Relaxed surfaces of Ru2BaCa2O7 (Cmc21)

Miller indices refer to the conventional cell with roughly a = 19.6 Å, b = 5.6 Å, c = 5.5 Å. A slab's termination, or an adsorbate's site, needn't be the most stable one. Unless it was free, the lattice is the bulk crystal's, which may come from another functional.

A (100) slab with Cl added as an adsorbate (Ba2Ca4ClO14Ru4, net moment 8.9 μB), relaxed in RPBE with the first 14 atoms held:
25
Lattice="5.6665 0 0 0 5.6861 0 0 0 23.8913" pbc="T T F"
O 2.678 1.793 6.644
O 5.511 3.893 6.644
Ca 0.27 1.58 6.953
Ca 3.103 4.106 6.953
O 4.442 0.209 8.249
O 1.609 5.477 8.249
Ru 2.827 1.417 8.576
Ru 5.66 4.269 8.576
O 1.205 2.643 8.79
O 4.038 3.043 8.79
O 2.831 1.188 10.696
Ba 5.534 1.444 10.696
Ba 2.7 4.242 10.696
O 5.664 4.498 10.696
O 4.074 3.01 12.475
O 1.227 2.647 12.566
Ru 2.855 1.47 12.833
Ru 5.646 4.211 12.855
O 4.442 0.183 13.207
O 1.605 5.486 13.17
O 2.778 1.93 14.646
Ca 0.423 1.371 14.741
O 5.462 3.747 14.657
Ca 3.056 4.293 14.726
Cl 1.591 5.488 16.694
